Relaxed structures: GaS on PdS2

In the stack, the two sheets are strained by up to about 3% to share a cell.

The stack (Ga32Pd12S56), relaxed in r2SCAN+rVV10:
100
Lattice="12.3394 0 0 -5.6822 14.4398 0 0 0 23.211" pbc="T T F"
S 5.821 0.747 6.99
S 9.02 1 6.99
S 0.763 3.146 7
S 3.96 3.397 6.996
S 8.042 5.562 6.96
S -1.1 5.81 6.993
S 2.981 7.963 6.991
S 6.18 8.219 6.993
S -2.085 10.373 6.979
S 1.109 10.621 6.969
S 5.205 12.778 6.995
S -3.945 13.033 6.998
Pd 5.862 6.021 7.646
Pd 3.017 13.243 7.65
Pd -0.002 0.003 7.672
Pd 3.639 1.205 7.667
Pd 7.276 2.41 7.656
Pd -1.421 3.615 7.66
Pd 2.221 4.812 7.655
Pd 9.495 7.221 7.653
Pd 0.797 8.43 7.653
Pd 4.434 9.625 7.651
Pd -4.264 10.836 7.659
Pd -0.625 12.033 7.651
S 10.584 1.416 8.314
S 1.453 1.674 8.327
S 5.533 3.826 8.304
S 8.728 4.091 8.282
S 0.482 6.234 8.294
S 3.679 6.478 8.299
S 7.752 8.636 8.305
S -1.399 8.895 8.297
S 2.683 11.042 8.27
S 5.886 11.29 8.308
S -2.367 13.441 8.307
S 0.831 13.705 8.304
S 2.368 0.182 11.626
S 8.543 0.178 11.607
S -0.649 1.989 11.623
S 5.518 1.978 11.607
S 2.496 3.794 11.602
S -0.538 5.59 11.63
S 5.644 5.597 11.614
S 2.606 7.405 11.624
S 8.793 7.393 11.618
S -0.399 9.204 11.633
S 5.756 9.205 11.605
S -3.432 11.008 11.6
S -0.288 12.807 11.622
S 5.884 12.826 11.619
S 8.664 3.779 11.654
S 2.743 11.012 11.658
Ga 0.306 0.161 12.697
Ga 6.48 0.157 12.687
Ga 9.629 1.949 12.698
Ga 3.455 1.968 12.686
Ga 0.435 3.767 12.692
Ga 6.59 3.763 12.694
Ga 3.575 5.573 12.685
Ga 9.746 5.572 12.703
Ga 0.55 7.373 12.7
Ga 6.723 7.383 12.685
Ga -2.472 9.184 12.687
Ga 3.703 9.176 12.699
Ga 0.671 10.988 12.704
Ga 6.843 10.99 12.682
Ga -2.354 12.789 12.688
Ga 3.824 12.805 12.699
Ga 0.306 0.158 15.134
Ga 6.478 0.156 15.13
Ga 3.455 1.963 15.129
Ga 9.626 1.956 15.134
Ga 0.431 3.766 15.132
Ga 6.595 3.766 15.132
Ga 3.576 5.571 15.129
Ga 9.745 5.572 15.136
Ga 0.55 7.374 15.135
Ga 6.722 7.378 15.129
Ga -2.472 9.181 15.129
Ga 3.7 9.178 15.134
Ga 0.671 10.987 15.137
Ga 6.843 10.986 15.128
Ga -2.351 12.79 15.13
Ga 3.821 12.795 15.134
S 2.373 0.179 16.199
S 8.538 0.178 16.207
S -0.651 1.986 16.207
S 5.516 1.982 16.203
S 2.495 3.789 16.202
S 8.661 3.786 16.198
S -0.531 5.591 16.206
S 5.639 5.597 16.202
S 2.615 7.396 16.203
S 8.784 7.4 16.202
S -0.411 9.203 16.204
S 5.764 9.205 16.204
S -3.433 11.008 16.2
S 2.738 11.008 16.199
S -0.289 12.817 16.204
S 5.885 12.812 16.204
